Relaxed structures: Imm2 SrSi6N8(010) on Fm-3m Li2Te(111)

1 cell of SrSi6N8(010) on 2 of Li2Te(111), with [001] along [10-1]; the film is strained by +1.0% and −4.6% in the plane and +0.9% along its normal. The learned potential PET-MAD placed the film on the substrate, for up to three pairs of terminations. DFT then relaxed up to 6 Å on each side of the interface, with the rest of the substrate held and the rest of the film rigid, and the same atoms of each slab alone.

The interface (20 Li, 32 N, 24 Si, 4 Sr and 10 Te atoms), relaxed in r2SCAN+rVV10:
90
Lattice="4.5849 0 0 0 7.9413 0 0 0 50.4" pbc="T T F"
Li 2.299 1.327 6.936
Li 0.007 5.297 6.936
Te 0.005 2.649 7.603
Te 2.297 6.619 7.603
Li 0.007 0.005 8.569
Li 2.3 3.975 8.569
Li 4.584 2.646 10.415
Li 2.292 6.617 10.415
Te 0 0 11.352
Te 2.292 3.971 11.352
Li 2.292 1.324 12.288
Li 0 5.294 12.288
Li 0 0 14.16
Li 2.292 3.971 14.16
Te 2.292 1.324 15.096
Te 0 5.294 15.096
Li 0 2.647 16.032
Li 2.292 6.618 16.032
Li 2.292 1.324 17.904
Li 0 5.294 17.904
Te 0.05 2.625 18.767
Te 2.238 6.627 18.968
Li 4.523 0.045 19.544
Li 2.397 3.899 19.766
Li 0.249 2.796 21.618
Li 1.547 6.13 21.878
Te 2.545 3.717 22.405
Li 2.886 1.321 23.991
Te 0.746 7.489 24.188
Li 3.071 5.621 24.304
N 3.27 1.62 25.828
N 3.282 4.64 25.907
N 1.02 3.07 26.04
Si 0.298 1.478 26.2
Si 2.692 3.094 26.447
Si 0.254 4.538 26.424
N 0.729 0.712 27.627
Sr 2.83 7.095 27.572
N 0.786 5.432 27.701
Si 2.709 3.069 28.813
Si 0.438 1.434 29.127
Si 0.446 4.691 29.187
N 1.065 3.061 29.334
N 3.353 1.607 29.489
N 3.359 4.515 29.517
N 1.067 0.546 30.479
N 1.063 5.574 30.527
N 3.364 7.04 30.647
Si 2.738 0.72 30.842
Si 2.741 5.421 30.851
Si 0.414 7.042 31.162
N 3.064 1.401 32.34
Sr 0.534 3.072 32.34
N 3.063 4.741 32.339
Si 0.416 7.04 33.517
Si 2.739 0.72 33.831
Si 2.74 5.423 33.831
N 3.368 7.042 34.041
N 1.068 0.555 34.178
N 1.068 5.584 34.178
N 3.359 1.615 35.177
N 3.358 4.529 35.178
N 1.074 3.072 35.313
Si 0.447 1.452 35.522
Si 0.445 4.691 35.523
Si 2.707 3.071 35.837
N 0.771 0.77 37.014
N 0.772 5.371 37.015
Sr 2.827 7.042 37.014
Si 2.709 3.07 38.192
Si 0.451 1.452 38.502
Si 0.452 4.688 38.503
N 1.076 3.069 38.717
N 3.36 1.611 38.842
N 3.361 4.529 38.843
N 1.061 0.552 39.851
N 1.062 5.587 39.852
N 3.361 7.041 40.048
Si 2.734 0.729 40.173
Si 2.734 5.412 40.173
Si 0.427 7.041 40.56
N 3.052 1.476 41.675
N 3.053 4.668 41.678
Sr 0.558 3.073 41.772
Si 2.497 0.554 42.921
Si 2.496 5.589 42.925
Si 0.4 7.041 43.005
N 3.301 7.043 43.311
N 0.973 0.653 43.492
N 0.971 5.486 43.495

The strained slab of Imm2 SrSi6N8(010) alone (32 N, 24 Si and 4 Sr atoms), relaxed in r2SCAN+rVV10:
60
Lattice="4.5849 0 0 0 7.9413 0 0 0 30.72" pbc="T T F"
N 3.249 1.489 6.526
N 3.249 4.585 6.526
N 0.998 3.037 6.751
Si 2.685 3.037 7.034
Si 0.19 1.578 7.096
Si 0.19 4.497 7.095
Sr 2.843 7.008 8.218
N 0.733 0.648 8.349
N 0.733 5.427 8.348
Si 2.711 3.038 9.459
Si 0.435 1.404 9.845
Si 0.435 4.672 9.845
N 1.062 3.038 9.98
N 3.35 1.588 10.182
N 3.349 4.488 10.181
N 1.06 0.526 11.189
N 1.06 5.55 11.188
N 3.359 7.008 11.325
Si 2.736 0.689 11.528
Si 2.736 5.386 11.528
Si 0.408 7.008 11.845
N 3.058 1.367 13.023
Sr 0.528 3.038 13.022
N 3.057 4.707 13.022
Si 0.41 7.007 14.2
Si 2.733 0.686 14.514
Si 2.733 5.389 14.513
N 3.361 7.008 14.723
N 1.061 0.522 14.861
N 1.062 5.551 14.861
N 3.353 1.581 15.86
N 3.351 4.495 15.861
N 1.067 3.038 15.995
Si 0.44 1.418 16.205
Si 0.439 4.658 16.206
Si 2.701 3.038 16.52
N 0.764 0.736 17.696
N 0.765 5.338 17.698
Sr 2.821 7.009 17.697
Si 2.703 3.036 18.875
Si 0.445 1.418 19.185
Si 0.446 4.654 19.186
N 1.07 3.036 19.399
N 3.354 1.577 19.525
N 3.355 4.495 19.526
N 1.055 0.518 20.534
N 1.056 5.554 20.535
N 3.355 7.007 20.731
Si 2.727 0.696 20.855
Si 2.728 5.378 20.856
Si 0.421 7.008 21.243
N 3.045 1.443 22.358
N 3.046 4.635 22.36
Sr 0.551 3.04 22.454
Si 2.49 0.52 23.604
Si 2.49 5.555 23.607
Si 0.394 7.008 23.688
N 3.295 7.009 23.994
N 0.966 0.62 24.175
N 0.965 5.453 24.177
